Relaxed point defects in ZrNF (P21/m)

Each is one defect in a periodic cell, named by the atoms that it adds and removes. Nearby atoms may have rearranged, and its site needn't be the most stable one. Unless it was free, the lattice is the bulk crystal's, which may come from another functional.

Zr in place of one N atom (F24N23Zr25, charge +5, atomic moments summing to 1.4 μB), loosely relaxed in r2SCAN:
72
Lattice="5.6332 -7.0735 -5.5875 5.6332 7.0735 -5.5875 0.9489 0 10.595" pbc="T T T"
F 9.341 0.923 -8.176
Zr 8.647 -0.791 -6.715
Zr 8.647 2.633 -6.696
N 10.713 -0.853 -6.025
N 6.617 2.633 -5.932
N 6.84 -4.518 -5.834
N 6.676 -0.848 -5.809
N 8.683 -2.58 -5.581
N 8.684 0.929 -5.528
Zr 10.756 0.91 -4.865
Zr 6.746 -2.639 -4.692
Zr 6.706 0.912 -4.679
Zr 6.58 4.282 -4.728
Zr 6.377 -6.029 -4.586
F 10.104 -0.855 -3.437
F 6.004 -4.361 -3.19
F 6.05 -0.896 -3.173
F 6.046 2.751 -3.243
F 6.174 6.258 -3.164
F 7.801 -2.672 -2.812
F 7.727 0.963 -2.793
F 7.795 4.515 -2.783
F 3.634 -2.685 -2.6
F 3.679 4.51 -2.606
F 3.403 0.822 -2.369
Zr 11.175 -0.852 -1.547
Zr 7.272 -0.832 -1.393
Zr 7.092 -4.371 -1.316
Zr 2.947 -1.082 -1.345
Zr 7.099 2.696 -1.345
Zr 3.045 2.889 -1.238
N 9.207 -0.836 -0.802
N 9.154 2.658 -0.767
N 5.115 -4.41 -0.489
N 4.994 2.628 -0.512
N 11.131 0.912 -0.34
N 7.051 -2.496 -0.222
N 7.149 0.878 -0.168
N 1.282 -0.703 -0.148
N 7.074 4.375 -0.132
N 4.501 -0.551 -0.022
N 3.046 -2.692 0.131
Zr 9.201 -2.6 0.456
Zr 9.211 0.943 0.487
Zr 5.208 -2.786 0.724
Zr 5.097 4.477 0.71
Zr 5.387 1.081 0.758
Zr 2.926 -0.872 1.489
F 8.654 -4.331 1.879
F 8.585 -0.813 1.91
F 8.564 2.62 1.918
F 4.418 -4.433 2.123
F 4.541 2.654 2.148
F 6.462 -3.161 2.466
F 4.686 -1.553 2.526
F 6.175 -6.184 2.641
F 6.144 4.478 2.638
F 6.031 0.755 2.764
F 2.239 0.926 2.775
Zr 5.523 -4.374 4.019
Zr 5.473 2.645 4.119
Zr 5.565 -0.827 4.297
Zr 1.41 -0.855 4.406
N 3.507 2.724 4.918
N 3.519 -0.866 4.96
N 5.558 4.503 5.241
N 5.611 -2.712 5.259
N 5.531 0.952 5.41
N 1.477 0.944 5.456
Zr 3.548 -2.672 6.032
Zr 3.513 0.925 6.13
F 2.755 -0.973 7.457

Zr in place of one N atom (F24N23Zr25, charge +7), loosely relaxed in r2SCAN:
72
Lattice="5.6332 -7.0735 -5.5875 5.6332 7.0735 -5.5875 0.9489 0 10.595" pbc="T T T"
F 9.298 -2.575 -8.188
F 9.336 0.906 -8.176
Zr 8.614 -0.826 -6.714
Zr 8.647 2.564 -6.689
N 10.686 -0.863 -6.04
N 6.587 2.582 -5.976
N 6.738 -4.471 -5.919
N 6.638 -0.88 -5.81
N 8.662 -2.601 -5.554
N 8.656 0.897 -5.529
Zr 10.718 0.878 -4.851
Zr 6.519 4.192 -4.794
Zr 6.339 -5.96 -4.679
Zr 6.727 -2.648 -4.68
Zr 6.692 0.849 -4.667
F 9.93 -0.828 -3.458
F 6.106 2.732 -3.279
F 6.109 -4.427 -3.191
F 5.996 -0.923 -3.161
F 7.387 4.844 -2.851
F 7.767 -2.659 -2.779
F 7.698 0.904 -2.775
F 3.643 -2.732 -2.525
F 3.377 0.81 -2.217
Zr 11.026 -0.865 -1.61
Zr 7.22 -0.866 -1.382
Zr 7.065 -4.376 -1.265
Zr 2.991 -1.132 -1.311
Zr 7.083 2.66 -1.342
Zr 3.02 2.896 -1.23
N 9.151 -0.866 -0.784
N 9.129 2.64 -0.759
N 4.994 2.648 -0.565
N 5.082 -4.428 -0.482
N 11.108 0.881 -0.377
N 7.052 -2.54 -0.191
N 7.124 0.866 -0.16
N 7.077 4.319 -0.089
N 1.435 -0.704 0.082
N 4.545 -0.666 0.064
N 3.016 -2.704 0.22
Zr 9.177 -2.628 0.464
Zr 9.183 0.921 0.488
Zr 5.349 1.13 0.709
Zr 5.083 4.478 0.71
Zr 5.227 -2.842 0.76
F 3.111 1.231 1.303
Zr 3.008 -0.865 1.546
F 8.651 -4.349 1.888
F 8.57 -0.824 1.909
F 8.563 2.597 1.926
F 4.411 -4.491 2.117
F 4.859 2.789 2.142
F 6.459 -3.118 2.492
F 6.136 -6.259 2.647
F 6.226 4.797 2.569
F 4.425 -1.901 2.65
F 5.598 0.546 2.738
F 1.485 0.252 2.76
Zr 5.49 -4.361 4.001
Zr 5.432 2.552 4.158
Zr 5.515 -0.9 4.339
Zr 1.413 -0.882 4.57
N 3.484 2.679 4.92
N 3.497 -0.881 5.018
N 5.535 4.48 5.192
N 5.572 -2.747 5.315
N 5.518 0.904 5.457
N 1.471 0.953 5.535
Zr 3.527 -2.738 6.082
Zr 3.499 0.911 6.198
F 2.821 -0.968 7.525

Zr in place of one N atom (F24N23Zr25, charge +2, atomic moments summing to 0.8 μB), loosely relaxed in r2SCAN:
72
Lattice="5.6332 -7.0735 -5.5875 5.6332 7.0735 -5.5875 0.9489 0 10.595" pbc="T T T"
F 9.279 -2.595 -8.175
F 9.265 0.909 -8.17
Zr 8.634 -0.818 -6.692
Zr 8.641 2.688 -6.691
N 10.703 -0.859 -6.044
N 6.713 -4.437 -5.867
N 6.636 2.648 -5.917
N 6.674 -0.843 -5.789
N 8.668 -2.617 -5.545
N 8.684 0.926 -5.522
Zr 10.754 0.908 -4.887
Zr 6.491 -6.069 -4.676
Zr 6.71 -2.63 -4.679
Zr 6.716 0.949 -4.675
Zr 6.646 4.398 -4.72
F 10.113 -0.863 -3.43
F 6.04 -4.419 -3.212
F 6.104 2.769 -3.243
F 6.042 6.253 -3.173
F 5.991 -0.913 -3.126
F 7.733 -2.664 -2.78
F 7.781 4.588 -2.77
F 7.655 0.907 -2.733
F 3.676 -2.637 -2.617
F 3.581 0.849 -2.5
Zr 11.156 -0.857 -1.507
Zr 7.105 -4.39 -1.317
Zr 3.035 -0.936 -1.323
Zr 7.088 2.694 -1.306
Zr 7.043 -0.83 -1.238
Zr 2.994 2.773 -1.146
N 9.142 -0.837 -0.735
N 9.155 2.675 -0.732
N 5.116 -4.438 -0.515
N 5.034 2.675 -0.529
N 11.152 0.91 -0.336
N 7.113 -2.605 -0.173
N 1.195 -0.765 -0.23
N 4.923 -0.792 -0.195
N 7.134 0.936 -0.095
N 7.091 4.419 -0.126
N 3.07 -2.662 0.093
Zr 9.2 -2.605 0.473
Zr 9.198 0.923 0.477
Zr 5.225 -2.784 0.709
Zr 5.245 1.065 0.729
Zr 5.107 4.471 0.695
Zr 3.02 -0.794 1.356
F 8.573 2.7 1.939
F 8.544 -0.848 1.952
F 4.398 -4.452 2.127
F 4.548 2.693 2.156
F 6.457 -3.179 2.472
F 4.69 -1.579 2.521
F 6.155 -6.171 2.631
F 6.156 4.482 2.633
F 6.008 0.756 2.719
F 2.179 0.85 2.779
Zr 5.519 -4.373 4.04
Zr 5.505 2.674 4.126
Zr 5.565 -0.81 4.275
Zr 1.411 -0.857 4.357
N 3.527 -0.848 4.936
N 3.525 2.691 4.905
N 5.547 4.485 5.248
N 5.585 -2.669 5.267
N 5.557 0.956 5.388
N 1.479 0.922 5.451
Zr 3.554 -2.645 6.051
Zr 3.531 0.923 6.104
F 2.787 -0.909 7.462
F 3.017 2.67 7.507

Zr in place of one N atom (F24N23Zr25, charge +4, atomic moments summing to 2 μB), loosely relaxed in r2SCAN:
72
Lattice="5.6332 -7.0735 -5.5875 5.6332 7.0735 -5.5875 0.9489 0 10.595" pbc="T T T"
F 9.271 -2.595 -8.176
F 9.288 0.935 -8.163
Zr 8.634 -0.798 -6.697
Zr 8.658 2.657 -6.696
N 10.702 -0.853 -6.036
N 6.628 2.67 -5.915
N 6.774 -4.498 -5.834
N 6.679 -0.842 -5.77
N 8.671 -2.598 -5.56
N 8.679 0.939 -5.524
Zr 10.755 0.908 -4.878
Zr 6.594 4.367 -4.755
Zr 6.726 -2.643 -4.67
Zr 6.713 0.94 -4.665
Zr 6.404 -6.098 -4.623
F 10.061 -0.858 -3.452
F 6.048 -4.433 -3.193
F 6.122 2.817 -3.242
F 5.962 6.283 -3.155
F 5.975 -0.917 -3.12
F 7.738 -2.655 -2.775
F 7.79 4.7 -2.846
F 7.651 0.91 -2.74
F 3.675 -2.675 -2.604
F 3.478 0.835 -2.401
Zr 11.087 -0.851 -1.549
Zr 3.035 -1.034 -1.359
Zr 7.104 -4.383 -1.312
Zr 7.072 -0.84 -1.273
Zr 7.105 2.693 -1.325
Zr 3.006 2.849 -1.195
N 9.137 -0.834 -0.762
N 9.159 2.671 -0.759
N 5.116 -4.426 -0.508
N 5.004 2.641 -0.532
N 11.131 0.9 -0.347
N 7.107 -2.584 -0.176
N 1.271 -0.733 -0.173
N 4.881 -0.743 -0.176
N 7.078 4.402 -0.158
N 7.159 0.934 -0.11
N 3.074 -2.66 0.115
Zr 9.192 -2.606 0.464
Zr 9.203 0.936 0.491
Zr 5.24 -2.798 0.729
Zr 5.348 1.082 0.734
Zr 5.1 4.478 0.693
Zr 3.093 -0.79 1.364
F 8.566 -0.824 1.937
F 8.567 2.678 1.928
F 4.417 -4.446 2.129
F 4.552 2.675 2.144
F 6.481 -3.185 2.483
F 4.723 -1.563 2.532
F 6.153 -6.208 2.636
F 6.133 4.509 2.623
F 6.02 0.76 2.749
F 2.215 0.782 2.764
Zr 5.533 -4.371 4.033
Zr 5.487 2.656 4.116
Zr 5.572 -0.813 4.306
Zr 1.393 -0.847 4.352
N 3.523 2.697 4.905
N 3.528 -0.855 4.952
N 5.548 4.502 5.227
N 5.603 -2.695 5.271
N 1.477 0.928 5.448
N 5.553 0.965 5.416
Zr 3.547 -2.656 6.033
Zr 3.517 0.921 6.116
F 2.788 -0.965 7.473
F 3.014 2.694 7.482

Zr in place of one N atom (F24N23Zr25, charge +6, atomic moments summing to 0.8 μB), loosely relaxed in r2SCAN:
72
Lattice="5.6332 -7.0735 -5.5875 5.6332 7.0735 -5.5875 0.9489 0 10.595" pbc="T T T"
F 9.276 -2.594 -8.155
F 9.326 0.893 -8.16
Zr 8.611 -0.833 -6.692
Zr 8.645 2.584 -6.672
N 10.694 -0.87 -6.05
N 6.588 2.602 -5.971
N 6.69 -4.457 -5.909
N 6.641 -0.873 -5.78
N 8.657 -2.616 -5.531
N 8.656 0.902 -5.514
Zr 10.724 0.877 -4.847
Zr 6.506 4.229 -4.795
Zr 6.336 -5.996 -4.7
Zr 6.701 -2.646 -4.661
Zr 6.683 0.873 -4.651
F 10.005 -0.863 -3.454
F 6.124 2.739 -3.267
F 6.1 -4.449 -3.194
F 5.956 -0.902 -3.12
F 7.345 4.892 -2.857
F 7.718 -2.642 -2.757
F 7.676 0.885 -2.747
F 3.64 -2.725 -2.511
F 3.406 0.815 -2.241
Zr 11.048 -0.878 -1.564
Zr 7.072 -4.388 -1.271
Zr 3.011 -1.1 -1.295
Zr 7.126 -0.866 -1.309
Zr 7.094 2.683 -1.33
Zr 3.014 2.861 -1.176
N 9.128 -0.863 -0.758
N 9.132 2.666 -0.738
N 5.026 2.655 -0.556
N 5.086 -4.426 -0.476
N 11.088 0.895 -0.369
N 7.085 -2.589 -0.169
N 7.149 0.91 -0.141
N 7.084 4.353 -0.079
N 1.26 -0.76 -0.023
N 4.781 -0.744 -0.047
N 3.026 -2.695 0.246
Zr 9.166 -2.631 0.482
Zr 9.184 0.923 0.499
Zr 5.371 1.088 0.704
Zr 5.093 4.461 0.718
Zr 5.257 -2.83 0.775
F 3.06 1.185 0.793
Zr 3.023 -0.894 1.437
F 8.651 -4.367 1.918
F 8.557 -0.831 1.935
F 8.568 2.605 1.945
F 4.417 -4.475 2.129
F 4.647 2.704 2.136
F 6.465 -3.089 2.522
F 4.464 -1.818 2.638
F 6.147 4.59 2.64
F 6.126 -6.247 2.656
F 1.697 0.369 2.733
F 5.749 0.596 2.734
Zr 5.476 -4.348 4.015
Zr 5.426 2.587 4.126
Zr 5.516 -0.877 4.337
Zr 1.437 -0.87 4.535
N 3.485 2.662 4.918
N 3.508 -0.872 5.037
N 5.5 4.459 5.224
N 5.566 -2.72 5.327
N 5.523 0.927 5.442
N 1.467 0.946 5.534
Zr 3.531 -2.712 6.108
Zr 3.509 0.917 6.195
F 2.788 -0.982 7.541

F in place of one N atom (F57N55Zr56, charge +2), relaxed in r2SCAN:
168
Lattice="10.6537 -7.0735 4.8141 -10.6537 -7.0735 -4.8141 7.1946 -7.0735 -10.9817" pbc="T T T"
Zr -2.584 -13.264 -14.846
F 1.071 -14.941 -13.63
F 1.072 -11.585 -13.63
F -1.411 -13.263 -13.001
Zr 2.076 -15.03 -11.662
Zr 2.076 -11.497 -11.662
Zr -2.009 -11.491 -11.48
N 4.159 -18.574 -11.084
N 4.169 -15.042 -11.054
N 4.169 -11.486 -11.054
N 0.083 -15.033 -10.881
N 0.083 -11.495 -10.881
N 6.154 -20.337 -10.669
N 6.202 -16.825 -10.71
N 6.184 -13.264 -10.697
N -3.999 -11.494 -10.681
N 6.202 -9.702 -10.71
N 2.113 -16.805 -10.502
N 2.115 -13.264 -10.498
N 2.113 -9.723 -10.503
N -1.969 -13.264 -10.322
N -1.972 -9.727 -10.316
Zr 8.255 -16.802 -10.081
Zr 8.248 -13.263 -10.077
Zr 8.254 -9.725 -10.081
Zr 4.188 -16.805 -9.893
Zr 4.193 -13.264 -9.882
Zr 4.188 -9.723 -9.893
Zr 0.111 -13.264 -9.707
Zr 0.112 -9.728 -9.708
Zr -3.966 -9.728 -9.516
F 11.704 -15.05 -8.826
F 11.704 -11.477 -8.826
F 7.576 -18.541 -8.603
F 7.632 -15.057 -8.622
F 7.631 -11.469 -8.622
F 7.575 -7.986 -8.602
F 3.559 -15.03 -8.422
F 3.559 -11.499 -8.422
F 3.551 -7.955 -8.437
F 9.293 -16.822 -8.161
F -0.527 -15.034 -8.237
F -0.527 -11.494 -8.238
F 9.293 -9.705 -8.161
F -0.525 -7.958 -8.243
F 9.26 -13.263 -8.144
F 5.202 -16.802 -7.953
F -4.595 -11.49 -8.036
F 5.202 -9.725 -7.953
F 5.203 -6.19 -7.958
F 5.208 -13.264 -7.934
F 1.118 -13.264 -7.754
F 1.126 -9.728 -7.762
F 1.126 -6.19 -7.768
F -2.948 -9.714 -7.561
F -7.004 -9.708 -7.353
Zr 12.712 -15.037 -6.868
Zr 12.712 -11.49 -6.868
Zr 8.642 -15.032 -6.666
Zr 8.642 -11.495 -6.666
Zr 8.645 -7.963 -6.666
Zr 4.567 -15.027 -6.469
Zr 4.567 -11.501 -6.469
Zr 4.575 -7.959 -6.484
Zr 4.575 -4.421 -6.484
Zr 0.489 -15.03 -6.295
N 14.812 -15.027 -6.27
Zr 0.489 -11.497 -6.295
Zr 0.496 -7.958 -6.306
N 10.73 -15.034 -6.071
Zr -3.573 -11.499 -6.102
N 10.73 -11.494 -6.071
Zr -3.566 -7.969 -6.106
Zr -7.629 -8.101 -5.957
N 6.651 -15.029 -5.863
N 6.651 -11.499 -5.863
N 6.655 -7.959 -5.867
N 2.569 -15.026 -5.677
N 12.753 -13.264 -5.701
N 2.569 -11.502 -5.677
N 2.577 -7.955 -5.695
N 2.577 -4.426 -5.695
N 8.681 -13.264 -5.498
N -1.503 -11.49 -5.483
N 8.682 -9.727 -5.502
N -1.499 -7.952 -5.495
N 4.601 -16.801 -5.307
N 4.595 -13.264 -5.273
N 4.601 -9.727 -5.307
N -5.607 -7.899 -5.276
N 4.609 -6.19 -5.31
N 0.523 -13.264 -5.111
Zr 14.8 -13.264 -5.077
N 0.525 -9.721 -5.128
N -9.555 -7.884 -5.07
N 0.539 -6.19 -5.124
Zr 10.759 -13.264 -4.897
N -3.556 -9.706 -4.93
Zr 10.766 -9.727 -4.894
N -3.509 -6.19 -4.892
Zr 6.688 -13.264 -4.694
Zr 6.688 -9.726 -4.702
Zr 6.692 -6.19 -4.702
F -7.568 -6.19 -4.619
Zr 2.596 -13.264 -4.502
Zr 2.609 -9.721 -4.53
Zr 2.624 -6.19 -4.524
Zr -1.459 -13.264 -4.312
Zr -1.446 -9.723 -4.319
Zr -1.411 -6.19 -4.308
Zr -5.514 -9.733 -4.114
Zr -5.342 -6.19 -4.062
F 14.205 -11.5 -3.623
F 10.129 -11.496 -3.429
F 6.04 -15.033 -3.209
F 6.04 -11.494 -3.209
F 6.058 -7.963 -3.222
F 1.968 -15.104 -3.041
F 1.969 -11.427 -3.042
F 2.013 -7.967 -3.034
F 2.013 -4.414 -3.035
F 11.78 -9.727 -2.948
F -2.095 -11.485 -2.842
F -2.049 -7.964 -2.841
F -2.049 -4.417 -2.841
F 7.697 -13.264 -2.736
F 7.705 -9.74 -2.747
F 7.703 -6.19 -2.747
F 3.649 -9.747 -2.539
F 3.639 -6.19 -2.545
F 3.478 -13.265 -2.419
F -0.419 -9.753 -2.361
F -0.406 -6.19 -2.354
F -0.42 -2.628 -2.361
F -0.455 -13.263 -2.349
F -4.52 -9.7 -2.174
F -4.371 -6.19 -2.137
Zr 11.15 -11.495 -1.492
Zr 7.088 -11.484 -1.292
Zr 7.081 -7.954 -1.288
Zr 3.025 -11.353 -1.142
Zr 3.013 -7.92 -1.086
Zr 3.013 -4.46 -1.086
Zr -1.073 -11.481 -0.907
Zr -1.05 -7.955 -0.888
Zr -1.051 -4.425 -0.888
N 9.155 -11.501 -0.681
N 9.151 -7.963 -0.668
N 5.047 -11.554 -0.462
N 5.093 -7.963 -0.471
N 5.094 -4.417 -0.471
N 1.098 -11.57 -0.256
N 11.179 -9.733 -0.314
N 1.032 -7.963 -0.27
N 1.032 -4.416 -0.27
N 7.097 -9.748 -0.116
N 7.113 -6.19 -0.114
N 3.053 -9.714 0.067
N 3.052 -6.19 0.098
N 3.053 -2.667 0.067
Zr 13.263 -9.734 0.284
Zr 9.208 -9.731 0.494
Zr 5.14 -9.721 0.7
Zr 5.145 -6.19 0.704
F 8.559 -7.968 1.972
F 6.134 -9.753 2.639
F 6.143 -6.19 2.641
Zr 9.58 -7.973 3.907

One F vacancy (F55N56Zr56, charge +1), relaxed in r2SCAN:
167
Lattice="10.6537 -7.0735 4.8141 -10.6537 -7.0735 -4.8141 7.1946 -7.0735 -10.9817" pbc="T T T"
Zr -2.439 -13.265 -15.069
F 1.013 -15.007 -13.611
F 1.012 -11.519 -13.611
F -2.543 -11.965 -13.351
Zr 2.062 -15.035 -11.676
Zr 2.062 -11.492 -11.676
Zr -1.997 -11.419 -11.381
N 4.141 -18.56 -11.071
N 4.139 -15.031 -11.069
N 4.139 -11.495 -11.069
N 0.076 -15.047 -10.866
N 0.076 -11.479 -10.863
N 6.151 -20.337 -10.757
N 6.167 -16.795 -10.688
N 6.164 -13.262 -10.702
N -4.004 -11.471 -10.674
N 6.167 -9.73 -10.688
N 2.1 -16.804 -10.505
N 2.091 -13.264 -10.51
N 2.099 -9.722 -10.505
N -1.961 -13.265 -10.362
N -1.97 -9.679 -10.243
Zr 8.256 -16.756 -10.134
Zr 8.253 -13.262 -10.089
Zr 8.256 -9.766 -10.132
Zr 4.176 -16.8 -9.892
Zr 4.174 -13.263 -9.899
Zr 4.176 -9.726 -9.892
Zr 0.117 -13.264 -9.702
Zr 0.131 -9.701 -9.682
Zr -3.988 -9.708 -9.49
F 11.694 -15.04 -8.811
F 11.696 -11.487 -8.811
F 7.62 -14.993 -8.632
F 7.618 -11.532 -8.631
F 8.093 -7.523 -8.551
F 3.552 -15.049 -8.427
F 3.551 -11.478 -8.427
F 3.551 -7.958 -8.428
F -0.514 -15.031 -8.234
F -0.515 -11.496 -8.233
F -0.505 -7.953 -8.229
F 9.116 -16.827 -8.113
F 9.282 -13.261 -8.134
F 9.13 -9.709 -8.113
F 5.221 -16.82 -7.952
F 5.181 -13.263 -7.952
F -4.6 -11.498 -8.04
F 5.22 -9.708 -7.952
F 5.213 -6.19 -7.972
F 1.133 -13.263 -7.762
F 1.139 -6.189 -7.754
F 1.143 -9.722 -7.749
F -2.963 -9.719 -7.551
F -7.005 -9.726 -7.369
Zr 12.715 -15.032 -6.866
Zr 12.716 -11.494 -6.866
Zr 8.628 -15.013 -6.654
Zr 8.629 -11.513 -6.655
Zr 8.655 -8.035 -6.572
Zr 4.559 -15.029 -6.479
Zr 4.559 -11.498 -6.479
Zr 4.564 -7.963 -6.476
Zr 4.564 -4.417 -6.476
Zr 0.497 -15.031 -6.285
N 14.794 -15.04 -6.258
Zr 0.497 -11.494 -6.285
Zr 0.501 -7.954 -6.277
N 10.726 -15.028 -6.064
Zr -3.575 -11.492 -6.096
N 10.727 -11.499 -6.064
Zr -3.576 -7.956 -6.087
N 6.641 -15.027 -5.867
N 6.642 -11.499 -5.867
Zr -7.631 -7.971 -5.907
N 6.649 -7.982 -5.861
N 2.576 -15.03 -5.677
N 12.753 -13.263 -5.694
N 2.576 -11.496 -5.677
N 2.583 -7.956 -5.673
N 2.584 -4.423 -5.673
N 8.676 -13.263 -5.485
N -1.494 -11.493 -5.489
N -1.493 -7.954 -5.484
N 8.684 -9.772 -5.431
N 4.599 -16.795 -5.307
N 4.6 -13.263 -5.308
N 4.6 -9.731 -5.307
N -5.563 -7.959 -5.28
N 4.617 -6.19 -5.314
N 0.534 -13.263 -5.118
Zr 14.83 -13.264 -5.098
N 0.536 -9.725 -5.111
N 0.54 -6.189 -5.104
Zr 10.77 -13.263 -4.886
Zr 10.785 -9.751 -4.869
N -3.536 -9.726 -4.918
N -3.538 -6.189 -4.916
Zr 6.674 -13.263 -4.69
Zr 6.666 -9.745 -4.677
N -7.613 -6.19 -4.728
Zr 6.688 -6.19 -4.714
Zr 2.615 -16.797 -4.503
Zr 2.614 -13.263 -4.503
Zr 2.615 -9.729 -4.503
Zr 2.624 -6.189 -4.503
Zr -1.456 -13.263 -4.322
Zr -1.456 -9.724 -4.318
Zr -1.454 -6.189 -4.309
Zr -5.518 -9.728 -4.115
Zr -5.519 -6.189 -4.117
F 14.205 -11.496 -3.613
F 10.148 -11.499 -3.416
F 6.043 -15.026 -3.22
F 6.043 -11.5 -3.22
F 6.054 -7.955 -3.226
F 2.002 -15.036 -3.038
F 2.001 -11.49 -3.037
F 1.998 -7.956 -3.03
F 1.998 -4.422 -3.029
F 11.796 -9.731 -2.936
F -2.101 -11.486 -2.849
F -2.094 -7.951 -2.838
F 7.714 -6.189 -2.773
F -2.095 -4.426 -2.837
F 7.701 -13.263 -2.749
F 7.691 -9.734 -2.738
F 3.641 -13.262 -2.555
F 3.648 -9.726 -2.555
F 3.651 -6.188 -2.555
F -0.444 -13.262 -2.385
F -0.452 -9.717 -2.362
F -0.441 -6.189 -2.357
F -0.452 -2.661 -2.363
F -4.514 -9.707 -2.166
F -4.499 -6.189 -2.168
Zr 11.155 -11.498 -1.463
Zr 7.077 -11.495 -1.273
Zr 7.079 -7.959 -1.282
Zr 3.022 -11.481 -1.091
Zr 3.025 -7.951 -1.091
Zr 3.024 -4.426 -1.09
Zr -1.083 -11.469 -0.918
Zr -1.079 -7.949 -0.895
Zr -1.079 -4.429 -0.894
N 9.161 -11.498 -0.67
N 9.16 -7.96 -0.675
N 5.09 -11.493 -0.466
N 5.093 -7.957 -0.473
N 5.093 -4.421 -0.472
N 1.006 -11.449 -0.334
N 11.189 -9.727 -0.298
N 1.019 -7.95 -0.298
N 1.019 -4.426 -0.296
N 1.007 -0.931 -0.339
N 7.117 -9.726 -0.105
N 7.117 -6.189 -0.116
N 3.054 -9.718 0.091
N 3.046 -6.189 0.089
N 3.055 -2.659 0.091
Zr 9.198 -9.728 0.496
Zr 5.135 -9.724 0.698
Zr 5.135 -6.189 0.695
F 8.553 -7.967 1.965
F 6.139 -9.745 2.648
F 6.148 -6.19 2.643
Zr 9.57 -7.983 3.895
